BaCaMg2P2H2 (Imma)

This crystal was derived from BaMgAsH (P4/nmm; itself a constructed crystal) by replacing As by P, then replacing 50% of the Ba by Ca in an ordered pattern.

How was it computed?
The geometry is from HSE06 (VASP, 520 eV cutoff) under symmetry constraints. Values from r2SCAN (VASP) and the machine-learned potential PET-OMat-S follow a separate relaxation.

Computing times, on virtual CPUs of a shared AMD EPYC server
Method | k-points | One run
HSE06 (VASP) | 3×3×3 | not given
r2SCAN (VASP) | 4×4×4 | not given
GLLB-SC (GPAW) | 4×4×4 | 5.6 min on 4 CPUs
HSE03 (VASP) | 2×2×2 | not given
PET-OMat-S | n/a | under 1 s on 1 CPU
One run is the wall time to compute the 16-atom cell from scratch, at fixed geometry with those k-points, plus any analysis of its bands, orbitals and charges, which differs between methods. Semilocal runs correct the energies, forces and stresses of HSE06 (VASP) for a coarse k-mesh, and a single run's time leaves them out.

The formation energy's elemental references include orthorhombic P. The HSE06 k-mesh is coarse, which can put its gap about 0.05 eV off.

What does the calculation predict?
Method | Band gap (eV) | Formation energy (eV/atom) | Volume per atom (Å³) | Bulk modulus (GPa)
HSE06 | 2.08 | −0.859 | 19.79 | n/a
r2SCAN | 1.79 | −0.920 | 19.85 | n/a
PET-OMat-S | n/a | −0.772 | 20.14 | 39

GLLB-SC in the program GPAW disagrees on the band gap, giving 3.08 eV. PBEsol in the program VASP disagrees on the band gap, giving 1.15 eV.

What is known of its stability?
At 0 K, PET-OMat-S finds no imaginary vibration in a supercell of 64 atoms. Its HSE06 energy of mixing from BaMgPH and CaMgPH in the P4/nmm structure is +12 meV/atom.

Where are the atoms?
The crystal is orthorhombic (Imma). Its primitive cell in extended XYZ format, in Å:
16
Lattice="-4.2003 4.2003 0 -4.2473 -4.2473 0 4.2238 0.0235 8.8744" pbc="T T T"
H 0.127 0.127 4.437
H -4.351 -0.15 4.437
H -2.251 -2.251 4.437
H -1.973 2.227 4.437
Mg -4.196 4.196 0
Mg -4.228 -0.019 0
Mg -6.319 2.072 0
Mg -2.105 2.105 0
P 2.112 0.012 7.405
P -2.112 -0.012 7.365
P -4.236 -2.135 1.469
P -4.212 2.088 1.51
Ca -6.336 -0.035 3.24
Ca 0.012 2.112 5.635
Ba -2.112 -0.012 3.045
Ba -0.012 -2.112 5.83